Relaxed point defects in NaLi5Ga7AlSb2Te12 (P1)

Each is one defect in a periodic cell, named by the atoms that it adds and removes. Nearby atoms may have rearranged, and its site needn't be the most stable one. Unless it was free, the lattice is the bulk crystal's, which may come from another functional.

Ga in place of one Te atom (Al2Ga15Li10Na2Sb4Te23, charge -1), loosely relaxed in r2SCAN:
56
Lattice="0.035 -7.1296 9.1484 6.8765 -9.4032 -0.005 12.8625 9.395 0.0017" pbc="T T T"
Ga 0.139 0.061 0
Ga 9.895 0.14 0.194
Te 15.942 3.077 0.393
Te 5.822 3.185 0.451
Li 5.995 -1.868 0.578
Li 15.703 -1.827 0.744
Sb 8.958 -7.914 1.079
Sb 11.918 1.545 1.249
Na 2.067 -3.692 1.274
Ga 8.353 -5.254 1.589
Na 11.227 -3.819 1.681
Te 17.891 -0.396 1.717
Te 7.956 -0.435 1.836
Ga 10.75 3.867 2.027
Te 13.722 -2.283 2.596
Te 4.18 -2.145 2.629
Li 6.919 1.928 2.612
Li 4.359 -7.292 2.668
Ga 9.889 -9.275 3.226
Te 12.674 5.282 3.161
Ga 12.817 0.086 3.356
Te 15.696 -5.862 3.793
Te 6.432 -5.506 3.759
Ga 9.259 -4.573 3.845
Ga 8.961 -1.99 3.826
Ga 18.768 -1.698 3.813
Te 14.88 1.516 4.282
Te 11.78 -7.851 4.453
Ga 14.917 -3.48 4.628
Ga 5.24 -3.34 4.747
Te 7.873 -9.692 4.905
Te 10.785 -0.277 4.988
Li 1.075 -5.476 5.196
Li 10.958 -5.552 5.558
Sb 16.861 -2.034 5.712
Li 7.012 -7.215 5.821
Sb 7.071 -1.87 5.915
Li 9.866 2.142 5.901
Te 3.167 -4.026 6.249
Te 12.98 -3.935 6.404
Al 15.755 0.347 6.456
Al 12.677 -9.023 6.64
Li 8.934 -11.03 7.033
Te 18.845 -5.877 7.033
Li 11.779 -1.587 7.14
Te 8.886 -5.751 7.271
Te 4.903 -7.721 7.518
Te 14.666 -7.641 7.694
Ga 17.838 -3.548 7.73
Ga 7.863 -3.409 7.961
Te 13.783 0.007 8.141
Te 10.713 -9.319 8.336
Ga 4.021 -5.374 8.354
Ga 13.878 -5.262 8.491
Te 6.85 -11.436 8.777
Te 9.818 -1.998 9.077

Ga in place of one Te atom (Al2Ga15Li10Na2Sb4Te23, charge -3), relaxed in r2SCAN:
56
Lattice="0.035 -7.1296 9.1484 6.8765 -9.4032 -0.005 12.8625 9.395 0.0017" pbc="T T T"
Ga 10.028 0.121 0.019
Te 6.732 -4.126 0.083
Te 5.78 3.076 0.125
Te 15.926 3.075 0.379
Li 15.889 -1.861 0.638
Li 5.814 -1.684 0.844
Sb 12.01 1.516 1.141
Na 2.296 -3.636 1.247
Na 11.811 -3.77 1.279
Sb 8.893 -7.917 1.428
Te 17.967 -0.491 1.731
Te 8.083 -0.339 1.747
Ga 10.832 3.881 1.913
Ga 7.725 -5.514 2.094
Li 6.905 2.052 2.424
Li 4.2 -7.496 2.541
Te 14.001 -2.27 2.571
Te 4.12 -2.11 2.912
Te 12.732 5.334 3.002
Te 9.664 -4.065 3.24
Ga 12.981 0.064 3.237
Ga 9.891 -9.273 3.475
Te 8.904 3.544 3.705
Ga 5.903 -11.09 3.896
Te 5.872 -5.837 3.893
Ga 8.952 -1.607 3.911
Te 14.974 1.445 4.25
Te 11.896 -7.745 4.414
Ga 15.106 -3.469 4.678
Li 13.51 3.55 4.803
Te 10.993 -0.234 4.953
Te 7.85 -9.753 5.142
Li 10.941 -5.362 5.282
Ga 4.712 -3.64 5.255
Sb 7.01 -1.992 5.692
Li 10.269 2.317 5.759
Li 6.897 -7.288 5.907
Sb 16.98 -2.049 5.875
Te 13.061 -3.97 6.321
Al 12.916 -9.012 6.487
Al 15.738 0.279 6.491
Te 2.001 -4.451 6.656
Ga 19.16 -5.768 7.039
Te 8.963 -5.816 7.082
Li 11.947 -1.595 7.142
Li 8.766 -11.155 7.343
Te 4.778 -7.693 7.636
Te 14.897 -7.633 7.581
Ga 7.916 -3.459 7.714
Ga 5.257 -13.082 7.851
Te 10.864 -9.323 8.136
Te 13.834 0.026 8.227
Ga 13.99 -5.288 8.406
Ga 3.652 -5.448 8.46
Te 9.843 -2.081 8.928
Ga 7.02 -16.286 9.097

Ga in place of one Te atom (Al2Ga15Li10Na2Sb4Te23, charge +2, atomic moments summing to 0.5 μB), loosely relaxed in r2SCAN:
56
Lattice="0.035 -7.1296 9.1484 6.8765 -9.4032 -0.005 12.8625 9.395 0.0017" pbc="T T T"
Ga 10.144 0.094 0.072
Te 15.992 3.079 0.365
Te 5.901 3.157 0.462
Li 5.933 -1.881 0.573
Li 15.635 -1.851 0.732
Sb 8.994 -7.969 1.087
Sb 11.995 1.593 1.205
Na 2.041 -3.743 1.265
Ga 7.922 -5.591 1.705
Na 11.132 -3.891 1.722
Te 17.891 -0.488 1.651
Te 8.228 -0.79 1.756
Ga 10.752 3.877 2.026
Li 7.01 1.699 2.501
Li 4.203 -7.496 2.557
Te 13.661 -2.314 2.588
Te 4.141 -2.111 2.578
Te 12.68 5.246 3.164
Ga 9.854 -9.278 3.286
Ga 12.924 0.11 3.266
Te 15.667 -5.898 3.728
Te 6.112 -5.662 3.796
Ga 18.782 -1.733 3.768
Ga 8.595 -4.346 4.144
Ga 8.871 -1.113 4.209
Te 11.798 -7.797 4.346
Te 14.918 1.529 4.266
Ga 14.956 -3.489 4.586
Ga 5.103 -3.324 4.665
Te 7.843 -9.704 4.916
Li 1.145 -5.459 5.158
Te 11.003 -0.115 5.15
Li 11.132 -5.581 5.685
Sb 16.897 -2.03 5.679
Li 6.956 -7.302 5.87
Sb 7.014 -1.932 5.911
Li 9.897 2.33 5.911
Te 3.151 -3.953 6.298
Te 13.049 -3.896 6.396
Al 15.772 0.338 6.438
Al 12.725 -8.922 6.541
Te 18.939 -5.817 7.003
Li 8.917 -10.977 7.059
Te 8.882 -5.768 7.16
Li 11.865 -1.625 7.262
Te 4.878 -7.7 7.562
Te 14.721 -7.646 7.647
Ga 17.862 -3.538 7.701
Ga 7.947 -3.429 8.003
Te 13.834 0.037 8.157
Te 10.837 -9.378 8.26
Ga 4.073 -5.321 8.343
Ga 13.963 -5.25 8.441
Te 6.882 -11.436 8.854
Ga 0.138 -7.062 9.112
Te 9.839 -1.982 9.064

Ga in place of one Te atom (Al2Ga15Li10Na2Sb4Te23, charge -2, atomic moments summing to 0.4 μB), loosely relaxed in r2SCAN:
56
Lattice="0.035 -7.1296 9.1484 6.8765 -9.4032 -0.005 12.8625 9.395 0.0017" pbc="T T T"
Ga 9.999 0.095 0.112
Te 5.956 3.048 0.382
Te 15.86 3.05 0.373
Li 5.937 -1.857 0.675
Li 15.826 -1.826 0.699
Sb 8.871 -7.941 1.217
Na 2.153 -3.699 1.248
Sb 11.947 1.525 1.206
Na 11.831 -3.784 1.355
Te 17.935 -0.465 1.71
Te 8.023 -0.432 1.793
Ga 7.783 -5.569 2.001
Ga 10.804 3.869 2.011
Li 16.898 1.857 2.53
Te 13.941 -2.191 2.642
Li 6.989 1.942 2.635
Te 4.151 -2.112 2.716
Te 12.707 5.314 3.092
Te 9.65 -4.145 3.278
Ga 12.897 0.121 3.323
Ga 9.862 -9.238 3.355
Te 5.872 -5.867 3.832
Te 15.745 -5.819 3.775
Ga 8.928 -1.701 3.907
Ga 18.691 -1.705 3.855
Te 14.849 1.578 4.318
Te 11.828 -7.791 4.451
Ga 5.142 -3.488 4.744
Ga 15.061 -3.419 4.718
Te 7.828 -9.723 5.01
Te 10.87 -0.287 5.012
Li 13.876 3.945 5.112
Li 10.907 -5.403 5.322
Sb 7.043 -1.992 5.848
Li 10.017 2.204 5.838
Li 6.898 -7.29 5.933
Sb 16.944 -1.995 5.884
Te 3.088 -4.002 6.34
Te 13.006 -3.992 6.331
Al 15.695 0.325 6.485
Al 12.773 -9.01 6.568
Ga 18.914 -5.921 6.802
Li 8.807 -11.065 7.209
Te 8.957 -5.843 7.155
Li 11.914 -1.625 7.164
Te 14.762 -7.671 7.636
Te 4.788 -7.703 7.661
Ga 17.991 -3.817 7.735
Ga 7.972 -3.507 7.887
Te 10.784 -9.355 8.238
Te 13.792 0.02 8.207
Ga 13.901 -5.29 8.436
Ga 3.915 -5.338 8.459
Ga 6.88 -16.286 8.901
Te 9.856 -2.039 9.019
Te 6.842 -11.434 9.085

Ga in place of one Na atom (Al2Ga15Li10NaSb4Te24, charge +2), relaxed in r2SCAN:
56
Lattice="0.035 -7.1296 9.1484 6.8765 -9.4032 -0.005 12.8625 9.395 0.0017" pbc="T T T"
Ga 6.969 -9.308 0.052
Ga 10.008 0.181 0.164
Te 15.881 3.091 0.362
Te 5.868 3.363 0.466
Li 5.936 -1.848 0.587
Li 15.813 -1.851 0.652
Sb 8.943 -7.914 1.214
Sb 11.984 1.58 1.189
Na 2.041 -3.689 1.309
Ga 11.812 -3.655 1.304
Te 7.997 -0.409 1.743
Ga 7.786 -5.569 1.835
Te 17.888 -0.439 1.764
Ga 10.802 3.887 2.036
Te 13.797 -2.299 2.518
Li 4.094 -7.439 2.586
Te 4.175 -2.136 2.637
Li 6.868 1.951 2.681
Te 9.808 -4.097 3.022
Te 12.687 5.265 3.221
Ga 12.809 0.112 3.269
Ga 9.866 -9.325 3.37
Te 6.02 -5.81 3.767
Ga 8.957 -1.639 3.837
Te 8.855 3.501 3.765
Ga 18.767 -1.723 3.863
Te 14.839 1.454 4.286
Te 11.725 -7.843 4.55
Ga 14.962 -3.575 4.689
Ga 5.169 -3.48 4.664
Te 7.845 -9.717 5.015
Te 10.883 -0.305 5.003
Li 1.076 -5.515 5.224
Li 10.839 -5.396 5.325
Sb 7.104 -2.056 5.788
Sb 16.853 -2.007 5.753
Li 6.926 -7.27 5.879
Li 9.962 2.169 5.879
Te 3.118 -3.957 6.266
Te 12.957 -4.005 6.339
Al 12.877 -9.087 6.546
Al 15.723 0.379 6.518
Li 8.908 -11.041 7.149
Te 18.874 -5.836 7.084
Te 8.869 -5.807 7.228
Li 11.914 -1.632 7.161
Te 14.775 -7.684 7.645
Te 4.829 -7.605 7.622
Ga 17.822 -3.539 7.767
Ga 8.041 -3.404 7.911
Te 13.772 0.061 8.208
Te 10.896 -9.407 8.368
Ga 13.926 -5.304 8.396
Ga 3.895 -5.248 8.392
Te 6.845 -11.432 8.913
Te 9.926 -2.002 9.039

Ga in place of one Na atom (Al2Ga15Li10NaSb4Te24, charge +1, atomic moments summing to 0.6 μB), relaxed in r2SCAN:
56
Lattice="0.035 -7.1296 9.1484 6.8765 -9.4032 -0.005 12.8625 9.395 0.0017" pbc="T T T"
Ga 6.993 -9.299 0.058
Ga 9.988 0.177 0.127
Te 15.879 3.085 0.37
Te 5.908 3.204 0.391
Li 5.956 -1.852 0.6
Li 15.793 -1.862 0.674
Sb 8.964 -7.896 1.198
Sb 11.971 1.557 1.205
Na 2.05 -3.696 1.309
Ga 11.838 -3.683 1.257
Te 7.99 -0.389 1.748
Te 17.89 -0.44 1.747
Ga 7.823 -5.547 1.905
Ga 10.791 3.871 2.024
Li 4.075 -7.449 2.593
Te 13.857 -2.256 2.605
Te 4.172 -2.133 2.636
Li 6.905 1.958 2.655
Te 9.77 -4.061 3.075
Te 12.681 5.271 3.199
Ga 9.883 -9.299 3.343
Ga 12.839 0.109 3.304
Te 5.977 -5.816 3.768
Te 8.863 3.515 3.784
Ga 18.775 -1.715 3.854
Ga 8.915 -1.637 3.856
Te 14.835 1.507 4.329
Te 11.758 -7.809 4.481
Ga 5.165 -3.471 4.678
Ga 14.995 -3.536 4.699
Te 7.859 -9.712 4.994
Te 10.867 -0.299 5.009
Li 1.06 -5.48 5.232
Li 10.871 -5.376 5.293
Sb 7.062 -2.01 5.813
Sb 16.892 -2.012 5.779
Li 6.936 -7.262 5.868
Li 9.939 2.159 5.897
Te 3.119 -3.981 6.282
Te 12.982 -3.989 6.35
Al 15.728 0.355 6.512
Al 12.787 -9.051 6.55
Li 8.892 -11.053 7.132
Te 18.865 -5.838 7.095
Te 8.921 -5.814 7.155
Li 11.888 -1.633 7.167
Te 4.843 -7.67 7.607
Te 14.732 -7.692 7.656
Ga 17.849 -3.529 7.804
Ga 8.007 -3.458 7.875
Te 13.772 0.054 8.212
Te 10.79 -9.347 8.297
Ga 3.958 -5.306 8.375
Ga 13.907 -5.305 8.411
Te 6.874 -11.442 8.953
Te 9.884 -2.028 9.031

Ga in place of one Li atom (Al2Ga15Li9Na2Sb4Te24, charge +2), relaxed in r2SCAN:
56
Lattice="0.035 -7.1296 9.1484 6.8765 -9.4032 -0.005 12.8625 9.395 0.0017" pbc="T T T"
Ga 10.069 0.216 0.004
Ga 6.987 -9.3 0.051
Te 5.987 3.098 0.428
Te 15.859 3.111 0.387
Li 5.912 -1.874 0.643
Li 15.834 -1.841 0.66
Sb 8.926 -7.872 1.22
Na 11.843 -3.602 1.204
Sb 12.015 1.523 1.203
Na 1.948 -3.722 1.39
Te 17.891 -0.433 1.734
Te 8.031 -0.372 1.764
Ga 10.823 3.822 1.928
Ga 7.747 -5.522 2
Te 13.978 -2.163 2.613
Ga 6.998 1.931 2.572
Li 16.847 1.902 2.602
Te 4.149 -2.207 2.662
Te 9.642 -4.041 3.111
Ga 9.843 -9.37 3.255
Te 12.579 5.218 3.279
Ga 12.901 0.112 3.354
Te 8.845 3.479 3.737
Te 5.874 -5.879 3.807
Ga 18.746 -1.713 3.833
Ga 8.921 -1.672 3.97
Te 11.867 -7.808 4.33
Te 14.807 1.593 4.407
Ga 5.15 -3.523 4.722
Ga 14.934 -3.443 4.686
Te 7.869 -9.748 4.978
Te 10.879 -0.285 5.022
Li 10.888 -5.333 5.18
Li 1.094 -5.391 5.333
Sb 7.014 -2.004 5.847
Sb 16.899 -2.03 5.793
Li 6.935 -7.295 5.872
Li 9.956 2.137 5.919
Te 12.963 -3.998 6.329
Te 3.186 -3.954 6.436
Al 12.814 -9.009 6.547
Al 15.709 0.332 6.525
Te 8.955 -5.798 7.079
Te 18.85 -5.814 7.112
Li 8.839 -11.046 7.157
Li 11.909 -1.624 7.164
Te 4.856 -7.736 7.629
Te 14.753 -7.673 7.651
Ga 8.06 -3.48 7.846
Ga 17.841 -3.513 7.844
Te 10.714 -9.248 8.092
Te 13.778 0.044 8.248
Ga 13.926 -5.283 8.398
Ga 3.965 -5.425 8.452
Te 6.858 -11.448 9.004
Te 9.889 -2.023 9.013

Ga in place of one Al atom (AlGa15Li10Na2Sb4Te24, charge -2), relaxed in r2SCAN:
56
Lattice="0.035 -7.1296 9.1484 6.8765 -9.4032 -0.005 12.8625 9.395 0.0017" pbc="T T T"
Ga 7.013 -9.269 0.063
Ga 10.205 0.263 0.125
Te 15.886 3.002 0.284
Te 5.969 3.088 0.35
Li 15.793 -1.874 0.656
Li 6.009 -1.799 0.673
Sb 8.971 -7.858 1.198
Sb 12.143 1.741 1.204
Na 11.982 -3.665 1.275
Na 14.716 5.463 1.411
Te 8.143 -0.382 1.738
Te 17.89 -0.432 1.728
Ga 7.839 -5.514 1.988
Ga 10.361 3.612 2.15
Te 4.053 -2.21 2.564
Li 6.98 1.929 2.603
Li 16.836 1.928 2.561
Te 14.024 -2.097 2.687
Te 9.74 -4.108 3.168
Ga 12.867 0.165 3.238
Te 12.4 5.214 3.223
Ga 9.873 -9.316 3.312
Te 5.902 -5.898 3.741
Ga 18.722 -1.744 3.85
Ga 8.97 -1.667 3.869
Te 15.368 -5.727 4.052
Te 11.8 -7.84 4.367
Te 14.806 1.614 4.413
Ga 5.142 -3.514 4.611
Ga 14.768 -3.352 4.884
Te 7.838 -9.726 4.973
Te 10.937 -0.295 4.989
Li 1.035 -5.338 5.192
Li 10.946 -5.375 5.295
Sb 7.033 -2.062 5.727
Li 10.045 2.215 5.721
Sb 16.872 -1.99 5.831
Li 6.975 -7.241 5.883
Te 3.126 -3.943 6.308
Al 12.829 -9.103 6.453
Te 12.848 -3.867 6.541
Ga 15.75 0.351 6.525
Te 8.989 -5.815 7.146
Te 18.912 -5.78 7.099
Li 8.971 -10.947 7.159
Li 11.779 -1.525 7.342
Te 14.999 -8.059 7.4
Te 4.865 -7.663 7.63
Ga 7.974 -3.488 7.807
Ga 5.013 -12.868 7.87
Te 10.883 -9.243 8.199
Ga 13.956 -5.705 8.311
Te 13.827 0.067 8.303
Ga 4.001 -5.298 8.384
Te 6.943 -11.404 8.997
Te 9.731 -2.06 9.086

Al in place of one Te atom (Al3Ga14Li10Na2Sb4Te23, charge +1), relaxed in r2SCAN:
56
Lattice="0.035 -7.1296 9.1484 6.8765 -9.4032 -0.005 12.8625 9.395 0.0017" pbc="T T T"
Ga 9.986 0.124 0.107
Te 6.116 3.069 0.528
Li 5.946 -2.143 0.64
Li 15.82 -1.843 0.722
Na 11.71 -3.808 1.239
Sb 11.987 1.552 1.204
Na 14.976 5.538 1.175
Sb 9.031 -7.957 1.311
Te 7.99 -0.516 1.738
Te 17.897 -0.345 1.661
Ga 10.867 3.891 1.978
Ga 7.814 -5.669 2.077
Te 13.807 -2.155 2.522
Li 16.732 1.988 2.487
Te 4.117 -2.285 2.714
Li 7.155 1.853 2.757
Te 9.622 -4.173 3.253
Ga 12.825 0.126 3.324
Te 12.627 5.43 3.349
Ga 9.942 -9.375 3.38
Ga 5.829 -10.777 3.84
Te 5.828 -5.956 3.814
Ga 8.846 -1.754 3.882
Te 15.963 -5.616 3.986
Te 11.873 -7.873 4.407
Te 14.767 1.571 4.414
Ga 14.868 -3.173 4.656
Ga 5.154 -3.592 4.762
Te 10.827 -0.356 4.988
Te 7.895 -9.689 5.052
Li 10.923 -5.469 5.271
Li 1.184 -5.395 5.34
Ga 17.986 -4.369 5.692
Sb 16.868 -1.85 5.72
Li 6.959 -7.229 5.94
Sb 7.022 -2.056 5.864
Li 9.781 1.943 5.886
Te 12.962 -3.967 6.33
Al 12.704 -9.109 6.545
Te 3.197 -4.008 6.517
Al 2.857 -8.926 6.613
Li 8.822 -11.084 7.217
Te 9.004 -5.801 7.152
Li 11.894 -1.594 7.192
Te 14.667 -7.776 7.686
Te 4.897 -7.717 7.729
Ga 8.014 -3.507 7.904
Te 10.707 -9.324 8.202
Al 18.572 -4.818 8.159
Te 13.715 0.216 8.258
Ga 13.933 -5.35 8.353
Ga 4.118 -5.343 8.597
Te 6.822 -11.9 8.942
Ga 7.01 -16.159 9.127
Te 16.134 -4.149 9.114
Te 9.891 -2.007 9.053

Al in place of one Te atom (Al3Ga14Li10Na2Sb4Te23, charge +3), loosely relaxed in r2SCAN:
56
Lattice="0.035 -7.1296 9.1484 6.8765 -9.4032 -0.005 12.8625 9.395 0.0017" pbc="T T T"
Ga 10.237 -0.038 0.254
Te 16.043 3.087 0.377
Li 5.998 -1.852 0.526
Te 5.871 3.146 0.472
Li 15.68 -1.801 0.722
Sb 9.032 -8.015 0.996
Sb 12.021 1.615 1.23
Na 2.108 -3.739 1.32
Ga 7.556 -5.898 1.363
Te 17.913 -0.424 1.658
Na 11.204 -3.838 1.758
Te 8.22 -0.784 1.801
Ga 10.718 3.886 2.009
Te 13.699 -2.309 2.542
Te 4.186 -2.017 2.536
Li 7.032 1.679 2.515
Li 4.172 -7.485 2.642
Te 12.669 5.25 3.114
Ga 9.841 -9.227 3.301
Ga 12.902 0.065 3.293
Te 15.649 -5.899 3.71
Te 6.439 -5.445 3.74
Ga 18.782 -1.74 3.732
Ga 9.108 -1.679 4.123
Te 11.772 -7.71 4.322
Te 14.877 1.512 4.279
Ga 14.95 -3.492 4.544
Ga 5.143 -3.137 4.66
Al 8.631 -4.191 4.778
Te 7.835 -9.702 4.9
Te 10.96 -0.187 5.106
Li 13.963 3.928 5.107
Sb 16.877 -2.027 5.62
Li 6.981 -7.285 5.809
Li 11.24 -5.569 5.807
Li 9.869 2.245 5.84
Sb 7.045 -1.788 5.907
Te 3.195 -4.004 6.163
Te 13.103 -3.832 6.423
Al 15.765 0.325 6.431
Al 12.726 -8.801 6.528
Te 18.908 -5.876 6.945
Li 8.955 -11.049 6.976
Te 8.853 -5.634 7.116
Li 11.881 -1.575 7.242
Te 4.903 -7.7 7.506
Ga 17.784 -3.605 7.581
Te 14.732 -7.593 7.652
Ga 7.869 -3.287 8.04
Te 10.825 -9.389 8.203
Ga 4.12 -5.308 8.239
Te 13.873 0.001 8.192
Ga 13.985 -5.21 8.464
Te 6.819 -11.443 8.703
Ga 0.121 -7.108 9.055
Te 9.85 -1.941 9.051

Al in place of one Te atom (Al3Ga14Li10Na2Sb4Te23, charge -1), relaxed in r2SCAN:
56
Lattice="0.035 -7.1296 9.1484 6.8765 -9.4032 -0.005 12.8625 9.395 0.0017" pbc="T T T"
Ga 9.901 0.14 0.185
Te 15.959 3.083 0.381
Te 5.851 3.174 0.422
Li 6.001 -1.871 0.564
Li 15.729 -1.821 0.721
Sb 8.98 -7.904 1.061
Sb 11.931 1.545 1.232
Na 2.076 -3.687 1.254
Ga 8.384 -5.24 1.532
Na 11.274 -3.871 1.742
Te 17.913 -0.392 1.702
Te 7.938 -0.399 1.816
Ga 10.77 3.868 2.016
Te 13.754 -2.278 2.576
Te 4.185 -2.137 2.618
Li 6.913 1.954 2.621
Li 4.359 -7.297 2.65
Te 12.692 5.287 3.148
Ga 9.897 -9.266 3.218
Ga 12.824 0.081 3.334
Te 6.441 -5.476 3.747
Te 15.717 -5.86 3.783
Al 9.155 -4.538 3.845
Ga 8.914 -1.96 3.797
Ga 18.784 -1.694 3.802
Te 14.884 1.516 4.267
Te 11.784 -7.86 4.467
Ga 14.938 -3.476 4.613
Ga 5.234 -3.315 4.75
Te 7.883 -9.682 4.896
Te 10.781 -0.299 4.957
Li 1.082 -5.475 5.184
Li 11.011 -5.522 5.497
Sb 16.874 -2.031 5.696
Li 7.036 -7.197 5.808
Sb 7.075 -1.862 5.923
Li 9.874 2.121 5.883
Te 3.167 -4.022 6.242
Te 13.006 -3.925 6.395
Al 15.769 0.351 6.438
Al 12.671 -9.029 6.66
Li 8.951 -11.014 7.025
Te 18.849 -5.883 7.015
Li 11.787 -1.586 7.117
Te 8.951 -5.749 7.231
Te 4.921 -7.721 7.499
Te 14.671 -7.639 7.681
Ga 17.845 -3.552 7.707
Ga 7.897 -3.423 7.94
Te 13.794 0.012 8.123
Ga 4.041 -5.376 8.335
Te 10.729 -9.337 8.379
Ga 13.896 -5.257 8.478
Te 6.852 -11.437 8.748
Ga 0.194 -7.06 9.132
Te 9.837 -1.999 9.064

Al in place of one Te atom (Al3Ga14Li10Na2Sb4Te23, charge -3), relaxed in r2SCAN:
56
Lattice="0.035 -7.1296 9.1484 6.8765 -9.4032 -0.005 12.8625 9.395 0.0017" pbc="T T T"
Ga 10.025 0.123 0.017
Te 6.732 -4.11 0.093
Te 5.778 3.075 0.121
Te 15.926 3.06 0.382
Li 15.887 -1.862 0.634
Li 5.813 -1.676 0.856
Sb 12.009 1.518 1.137
Na 2.324 -3.646 1.237
Na 11.803 -3.771 1.267
Sb 8.889 -7.922 1.443
Te 8.083 -0.336 1.749
Te 17.959 -0.493 1.75
Ga 10.832 3.885 1.909
Ga 7.723 -5.513 2.096
Li 6.902 2.056 2.421
Li 4.206 -7.496 2.542
Te 13.992 -2.27 2.565
Te 4.114 -2.105 2.919
Te 12.734 5.354 2.975
Te 9.667 -4.071 3.24
Ga 12.975 0.063 3.233
Ga 9.892 -9.268 3.493
Te 8.895 3.549 3.689
Ga 5.904 -11.09 3.911
Te 5.867 -5.83 3.892
Ga 8.96 -1.612 3.903
Te 14.984 1.421 4.247
Te 11.901 -7.743 4.42
Ga 15.098 -3.471 4.67
Li 13.596 3.582 4.732
Te 10.989 -0.241 4.948
Te 7.848 -9.752 5.157
Li 10.939 -5.365 5.283
Ga 4.723 -3.63 5.261
Sb 7.02 -1.987 5.688
Li 10.253 2.307 5.723
Li 6.881 -7.288 5.904
Sb 16.969 -2.054 5.876
Te 13.058 -3.97 6.321
Al 12.922 -9.011 6.491
Al 15.731 0.273 6.499
Te 1.98 -4.463 6.679
Te 8.956 -5.823 7.078
Al 19.189 -5.749 7.056
Li 11.941 -1.596 7.139
Li 8.764 -11.151 7.35
Te 4.772 -7.699 7.641
Te 14.902 -7.632 7.576
Ga 7.916 -3.462 7.708
Ga 5.245 -13.055 7.86
Te 10.862 -9.32 8.131
Te 13.831 0.012 8.236
Ga 13.987 -5.293 8.402
Ga 3.651 -5.458 8.477
Te 9.841 -2.082 8.922
Ga 7.015 -16.311 9.133

Al in place of one Te atom (Al3Ga14Li10Na2Sb4Te23, charge +2, atomic moments summing to 0.5 μB), relaxed in r2SCAN:
56
Lattice="0.035 -7.1296 9.1484 6.8765 -9.4032 -0.005 12.8625 9.395 0.0017" pbc="T T T"
Ga 6.995 -9.06 0.027
Ga 9.984 0.113 0.107
Te 6.116 3.076 0.531
Li 5.955 -2.139 0.649
Li 15.815 -1.846 0.704
Sb 11.985 1.535 1.212
Na 14.969 5.561 1.183
Sb 9.042 -7.916 1.303
Na 11.732 -3.793 1.256
Te 7.993 -0.531 1.733
Te 17.874 -0.317 1.663
Ga 10.863 3.881 1.954
Ga 7.814 -5.643 2.097
Te 13.853 -2.157 2.54
Li 16.73 2.051 2.478
Te 4.121 -2.29 2.704
Li 7.136 1.821 2.74
Te 9.639 -4.178 3.26
Ga 12.825 0.111 3.338
Te 12.639 5.42 3.335
Ga 9.951 -9.391 3.363
Ga 5.902 -10.783 3.845
Te 5.831 -5.949 3.819
Ga 8.848 -1.765 3.875
Te 15.971 -5.638 4
Te 11.861 -7.876 4.393
Te 14.809 1.521 4.405
Ga 14.823 -3.237 4.688
Ga 5.161 -3.584 4.761
Te 10.828 -0.37 4.986
Te 7.917 -9.666 5.06
Li 10.91 -5.493 5.269
Li 1.256 -5.416 5.3
Ga 17.957 -4.4 5.617
Sb 16.836 -1.833 5.69
Sb 7.028 -2.057 5.857
Li 9.756 1.9 5.899
Li 6.962 -7.211 5.95
Te 12.917 -3.976 6.346
Al 12.693 -9.119 6.535
Te 3.204 -3.998 6.51
Al 2.866 -8.885 6.655
Li 8.847 -11.085 7.228
Te 9.011 -5.804 7.156
Li 11.872 -1.6 7.191
Te 14.645 -7.772 7.687
Te 4.914 -7.707 7.751
Ga 8.005 -3.517 7.895
Te 10.711 -9.332 8.206
Al 18.529 -4.743 8.186
Te 13.685 0.229 8.243
Ga 13.905 -5.358 8.358
Ga 4.131 -5.323 8.584
Te 6.837 -11.875 8.954
Te 16.091 -4.105 9.1
Te 9.875 -2.009 9.053

Al in place of one Te atom (Al3Ga14Li10Na2Sb4Te23, charge -2, atomic moments summing to 0.3 μB), relaxed in r2SCAN:
56
Lattice="0.035 -7.1296 9.1484 6.8765 -9.4032 -0.005 12.8625 9.395 0.0017" pbc="T T T"
Te 6.679 -4.153 0.038
Ga 0.165 0.056 0.017
Ga 10.019 0.12 0.007
Te 5.806 3.08 0.149
Te 15.933 3.048 0.334
Li 15.854 -1.887 0.635
Li 5.815 -1.692 0.817
Sb 11.997 1.513 1.141
Na 11.786 -3.769 1.265
Na 2.298 -3.7 1.32
Sb 8.895 -7.951 1.412
Te 17.949 -0.511 1.717
Te 8.075 -0.354 1.728
Ga 10.805 3.857 1.921
Ga 7.69 -5.536 2.063
Li 6.918 2.029 2.44
Li 4.207 -7.495 2.526
Te 13.966 -2.266 2.562
Te 4.136 -2.105 2.887
Te 12.7 5.324 3.019
Te 9.628 -4.077 3.207
Ga 12.954 0.065 3.241
Ga 9.909 -9.277 3.475
Te 8.911 3.531 3.748
Ga 5.931 -11.087 3.879
Te 5.862 -5.84 3.881
Ga 8.944 -1.611 3.887
Te 14.965 1.434 4.254
Te 11.892 -7.743 4.406
Ga 15.052 -3.485 4.651
Li 13.685 3.642 4.787
Te 10.976 -0.217 4.959
Te 7.852 -9.749 5.129
Li 10.914 -5.364 5.25
Ga 4.789 -3.61 5.198
Sb 7.037 -1.982 5.701
Sb 16.936 -2.025 5.795
Li 6.908 -7.282 5.891
Li 10.203 2.322 5.865
Te 13.028 -3.972 6.309
Al 12.899 -9.016 6.477
Al 15.743 0.296 6.496
Te 2.107 -4.387 6.678
Te 8.963 -5.82 7.07
Li 11.891 -1.615 7.128
Al 19.414 -5.513 7.33
Li 8.76 -11.091 7.352
Te 4.793 -7.7 7.619
Te 14.862 -7.641 7.603
Ga 7.922 -3.474 7.714
Ga 5.109 -12.953 7.759
Te 10.857 -9.317 8.128
Te 13.853 -0.068 8.237
Ga 13.951 -5.293 8.387
Ga 3.719 -5.46 8.499
Te 9.827 -2.092 8.946
